Relaxed structures from a DFT study of these cases:
- a single Mo adatom on β-Si3N4(10-10) with 4.5 NH2 and 4.5 NH per nm²
- a 2-atom Mo cluster on β-Si3N4(10-10) with 4.5 NH2 and 4.5 NH per nm²
- a 3-atom Mo cluster on β-Si3N4(10-10) with 4.5 NH2 and 4.5 NH per nm²
- a 4-atom Mo cluster on β-Si3N4(10-10) with 4.5 NH2 and 4.5 NH per nm²
- a 5-atom Mo cluster on β-Si3N4(10-10) with 4.5 NH2 and 4.5 NH per nm²
- a 6-atom Mo cluster on β-Si3N4(10-10) with 4.5 NH2 and 4.5 NH per nm²

They can include metastable forms and reference structures, such as a clean host or a free molecule. Learned potentials proposed many of the starting structures, and made any amorphous part.

A slab (H30Mo6N54Si36), relaxed in rev-vdW-DF2 with the first 48 atoms held:
126
Lattice="11.5584 0 0 -1.5723 11.451 0 0 0 27.6" pbc="T T F"
H 10.956 0.417 2
H 8.768 2.326 2
H 6.58 4.234 2
H 4.391 6.142 2
H 2.203 8.051 2
H 0.014 9.96 2
H 4.838 0.961 3.159
H 2.649 2.87 3.159
H 0.461 4.778 3.159
H 9.831 6.686 3.159
H 7.642 8.595 3.159
H 5.454 10.504 3.159
Si 10.872 0.317 3.477
Si 8.683 2.225 3.477
Si 6.495 4.134 3.477
Si 4.306 6.042 3.477
Si 2.118 7.951 3.477
Si -0.071 9.859 3.477
N 5.232 0.477 3.956
N 9.247 0.663 3.975
N 3.044 2.386 3.956
N 7.058 2.571 3.975
N 0.855 4.294 3.956
N 4.87 4.48 3.975
N 10.225 6.203 3.956
N 2.681 6.388 3.975
N 8.037 8.111 3.956
N 0.493 8.297 3.975
N 5.848 10.02 3.956
N 9.863 10.205 3.975
N 0.355 1.511 4.179
N 9.725 3.42 4.179
N 7.536 5.328 4.179
N 5.348 7.237 4.179
N 3.159 9.145 4.179
N 0.971 11.054 4.179
Si 1.998 1.186 4.629
Si -0.19 3.095 4.629
Si 9.18 5.004 4.629
Si 6.991 6.912 4.629
Si 4.803 8.82 4.629
Si 2.614 10.729 4.629
Si 6.138 1.516 4.997
Si 3.95 3.425 4.997
Si 1.761 5.333 4.997
Si -0.427 7.242 4.997
Si 8.943 9.15 4.997
Si 6.754 11.059 4.997
N 5.079 2.513 5.95
N 7.257 0.597 5.953
N 2.872 4.409 5.953
N 0.691 6.328 5.962
N 10.065 8.233 5.957
N 7.871 10.137 5.957
N 2.102 1.28 6.378
N -0.086 3.193 6.361
N 9.295 5.112 6.363
N 7.097 7.018 6.368
N 4.895 8.907 6.373
N 2.716 10.812 6.374
Si 3.243 0.357 7.324
Si 1.036 2.293 7.325
Si 10.428 4.207 7.324
Si 8.234 6.109 7.327
Si 6.043 8.015 7.338
Si 3.86 9.917 7.35
Si 7.38 0.746 7.689
Si 5.237 2.683 7.681
Si 3.02 4.583 7.677
Si 0.83 6.48 7.697
Si 10.204 8.386 7.687
Si 8.001 10.292 7.691
N 4.673 4.272 8.113
N 9.026 0.424 8.163
N 6.863 2.343 8.156
N 2.476 6.154 8.162
N 0.29 8.066 8.188
N 9.656 9.972 8.152
N 2.003 3.335 8.314
N -0.19 5.25 8.311
N 9.161 7.176 8.301
N 6.949 9.095 8.317
N 4.722 11.037 8.306
N 0.148 1.281 8.431
N 4.088 1.529 8.35
N 9.545 3.191 8.421
N 7.347 5.087 8.424
N 0.769 10.795 8.424
H 3.274 2.195 8.523
N 5.161 7.004 8.46
N 2.979 8.902 8.475
Si 10.063 1.606 8.887
Si 7.911 3.513 8.904
Si 5.713 5.418 8.896
Si 3.518 7.314 8.916
Si 1.345 9.242 8.928
Si -0.862 11.159 8.872
H 1.826 3.337 9.338
H -0.162 5.046 9.311
H 9.055 7.078 9.31
H 6.661 9.174 9.293
H 4.46 11.116 9.318
N 9.949 1.326 10.603
Mo 4.139 1.396 10.604
N 7.806 3.393 10.619
N 3.286 7.08 10.62
N -1.062 11.052 10.633
N 5.638 5.214 10.671
N 1.271 9.047 10.707
H 11.133 0.053 10.819
H 1.862 8.199 10.882
H 9.014 1.136 10.971
H 7.192 2.665 11.03
H 6.604 5.024 10.988
H 3.054 6.144 10.983
H 0.331 8.787 11.031
H -1.11 10.096 11.003
H 5.278 6.055 11.13
H 10.446 1.983 11.214
H 8.652 3.517 11.172
H 3.818 7.638 11.294
Mo 4.75 3.307 11.738
Mo 2.053 0.774 11.757
Mo 5.616 0.204 11.893
Mo 2.646 3.077 12.223
Mo 2.095 10.671 12.212

A slab (H30Mo6N54Si36), relaxed in PBEsol with the first 48 atoms held:
126
Lattice="11.5584 0 0 -1.5723 11.451 0 0 0 27.6" pbc="T T F"
H 10.956 0.417 2
H 8.768 2.326 2
H 6.58 4.234 2
H 4.391 6.142 2
H 2.203 8.051 2
H 0.014 9.96 2
H 4.838 0.961 3.159
H 2.649 2.87 3.159
H 0.461 4.778 3.159
H 9.831 6.686 3.159
H 7.642 8.595 3.159
H 5.454 10.504 3.159
Si 10.872 0.317 3.477
Si 8.683 2.225 3.477
Si 6.495 4.134 3.477
Si 4.306 6.042 3.477
Si 2.118 7.951 3.477
Si -0.071 9.859 3.477
N 5.232 0.477 3.956
N 9.247 0.663 3.975
N 3.044 2.386 3.956
N 7.058 2.571 3.975
N 0.855 4.294 3.956
N 4.87 4.48 3.975
N 10.225 6.203 3.956
N 2.681 6.388 3.975
N 8.037 8.111 3.956
N 0.493 8.297 3.975
N 5.848 10.02 3.956
N 9.863 10.205 3.975
N 0.355 1.511 4.179
N 9.725 3.42 4.179
N 7.536 5.328 4.179
N 5.348 7.237 4.179
N 3.159 9.145 4.179
N 0.971 11.054 4.179
Si 1.998 1.186 4.629
Si -0.19 3.095 4.629
Si 9.18 5.004 4.629
Si 6.991 6.912 4.629
Si 4.803 8.82 4.629
Si 2.614 10.729 4.629
Si 6.138 1.516 4.997
Si 3.95 3.425 4.997
Si 1.761 5.333 4.997
Si -0.427 7.242 4.997
Si 8.943 9.15 4.997
Si 6.754 11.059 4.997
N 0.686 6.32 5.948
N 10.061 8.235 5.937
N 7.872 10.139 5.94
N 7.25 0.593 5.954
N 5.071 2.516 5.963
N 2.885 4.424 5.961
N 2.106 1.268 6.369
N -0.07 3.186 6.366
N 9.309 5.104 6.366
N 7.126 7.032 6.368
N 4.907 8.915 6.362
N 2.72 10.816 6.364
Si 3.244 0.369 7.33
Si 1.057 2.281 7.331
Si 10.43 4.183 7.328
Si 8.237 6.097 7.313
Si 6.04 8.008 7.313
Si 3.85 9.911 7.327
Si 7.393 0.74 7.682
Si 5.213 2.663 7.7
Si 3.026 4.57 7.697
Si 0.83 6.472 7.672
Si 10.222 8.401 7.653
Si 8.023 10.307 7.659
N 9.042 0.416 8.128
N 0.287 8.061 8.108
N 9.681 9.992 8.069
N 6.854 2.313 8.177
N 4.666 4.245 8.207
N 2.458 6.151 8.165
N 4.157 1.449 8.31
N 1.959 3.368 8.314
N -0.251 5.291 8.317
N 9.164 7.182 8.335
N 7.008 9.053 8.315
N 4.799 10.959 8.306
N 0.161 1.271 8.443
N 9.543 3.167 8.424
N 7.342 5.063 8.373
N 5.135 6.99 8.381
N 2.964 8.907 8.438
N 0.791 10.802 8.449
Si 10.062 1.586 8.901
Si 7.896 3.506 8.899
Si 5.738 5.453 8.9
Si 3.514 7.32 8.901
Si 1.321 9.202 8.9
Si -0.856 11.139 8.867
H 9.728 6.608 8.993
H 2.172 3.02 9.248
H -0.013 4.935 9.243
H 6.525 9.358 9.205
H 4.297 1.156 9.275
H 4.793 10.789 9.314
Mo 8.109 8.116 10.134
N 9.782 1.363 10.578
N 7.649 3.457 10.607
N 3.49 7.043 10.605
N 1.126 8.873 10.572
N -0.99 10.985 10.642
N 5.683 5.382 10.669
H 0.215 8.52 10.933
H 0.234 0.422 11.032
H 9.543 0.419 10.951
H 7.97 2.576 11.022
H 6.028 4.441 10.957
H 4.701 5.585 10.956
H 2.568 7.222 11.015
H -0.065 10.757 11.034
H 8.09 4.256 11.104
H 4.208 7.591 11.117
H 10.122 2 11.297
H 1.71 9.278 11.302
Mo 9.195 9.432 11.567
Mo 6.952 6.868 11.766
Mo 6.69 9.204 12.265
Mo 9.271 6.941 12.357
Mo 8.204 8.387 13.714

A slab (H30Mo6N54Si36), relaxed in rev-vdW-DF2 with the first 48 atoms held:
126
Lattice="11.5584 0 0 -1.5723 11.451 0 0 0 27.6" pbc="T T F"
H 10.956 0.417 2
H 8.768 2.326 2
H 6.58 4.234 2
H 4.391 6.142 2
H 2.203 8.051 2
H 0.014 9.96 2
H 4.838 0.961 3.159
H 2.649 2.87 3.159
H 0.461 4.778 3.159
H 9.831 6.686 3.159
H 7.642 8.595 3.159
H 5.454 10.504 3.159
Si 10.872 0.317 3.477
Si 8.683 2.225 3.477
Si 6.495 4.134 3.477
Si 4.306 6.042 3.477
Si 2.118 7.951 3.477
Si -0.071 9.859 3.477
N 5.232 0.477 3.956
N 9.247 0.663 3.975
N 3.044 2.386 3.956
N 7.058 2.571 3.975
N 0.855 4.294 3.956
N 4.87 4.48 3.975
N 10.225 6.203 3.956
N 2.681 6.388 3.975
N 8.037 8.111 3.956
N 0.493 8.297 3.975
N 5.848 10.02 3.956
N 9.863 10.205 3.975
N 0.355 1.511 4.179
N 9.725 3.42 4.179
N 7.536 5.328 4.179
N 5.348 7.237 4.179
N 3.159 9.145 4.179
N 0.971 11.054 4.179
Si 1.998 1.186 4.629
Si -0.19 3.095 4.629
Si 9.18 5.004 4.629
Si 6.991 6.912 4.629
Si 4.803 8.82 4.629
Si 2.614 10.729 4.629
Si 6.138 1.516 4.997
Si 3.95 3.425 4.997
Si 1.761 5.333 4.997
Si -0.427 7.242 4.997
Si 8.943 9.15 4.997
Si 6.754 11.059 4.997
N 10.059 8.234 5.944
N 7.873 10.139 5.945
N 7.25 0.592 5.956
N 5.071 2.514 5.966
N 2.884 4.421 5.964
N 0.684 6.318 5.953
N 2.102 1.27 6.371
N -0.078 3.185 6.368
N 9.298 5.1 6.37
N 7.121 7.03 6.375
N 4.905 8.915 6.367
N 2.717 10.816 6.367
Si 3.243 0.372 7.335
Si 1.054 2.284 7.336
Si 10.426 4.185 7.335
Si 8.236 6.096 7.325
Si 6.039 8.009 7.325
Si 3.849 9.915 7.335
Si 7.398 0.746 7.686
Si 5.216 2.666 7.705
Si 3.029 4.575 7.703
Si 0.832 6.476 7.68
Si 10.225 8.405 7.662
Si 8.029 10.314 7.666
N 9.049 0.426 8.131
N 0.292 8.068 8.12
N 9.685 9.998 8.09
N 6.861 2.321 8.176
N 4.672 4.252 8.207
N 2.464 6.159 8.167
N 4.166 1.448 8.311
N 1.966 3.369 8.313
N -0.246 5.293 8.315
N 9.154 7.195 8.34
N 7.003 9.066 8.328
N 4.805 10.963 8.31
N 9.545 3.177 8.447
N 7.348 5.073 8.408
N 5.142 6.999 8.412
N 0.163 1.28 8.457
N 2.969 8.916 8.457
N 0.793 10.81 8.459
Si 10.064 1.594 8.918
Si 7.896 3.508 8.919
Si 5.736 5.453 8.922
Si 3.514 7.325 8.919
Si 1.325 9.212 8.916
Si -0.851 11.151 8.888
H 9.654 6.663 9.078
H 6.487 9.399 9.176
H 4.201 1.239 9.308
H 2.053 3.119 9.297
H -0.124 5.024 9.292
H 4.724 10.859 9.323
Mo 8.088 8.13 10.185
N 9.782 1.361 10.595
N 7.631 3.418 10.626
N 3.455 7.026 10.621
N 1.128 8.891 10.59
N 5.663 5.362 10.695
N -0.973 11.007 10.67
H 9.534 0.429 10.973
H 7.895 2.516 11.029
H 5.994 4.422 10.985
H 4.686 5.545 10.987
H 2.523 7.145 11.021
H 0.236 8.521 10.964
H 0.271 0.445 11.064
H -0.049 10.776 11.06
H 8.087 4.177 11.159
H 4.133 7.581 11.17
H 10.102 2.004 11.316
H 1.732 9.268 11.318
Mo 9.194 9.438 11.623
Mo 6.94 6.86 11.825
Mo 6.67 9.204 12.347
Mo 9.274 6.922 12.411
Mo 8.211 8.378 13.787
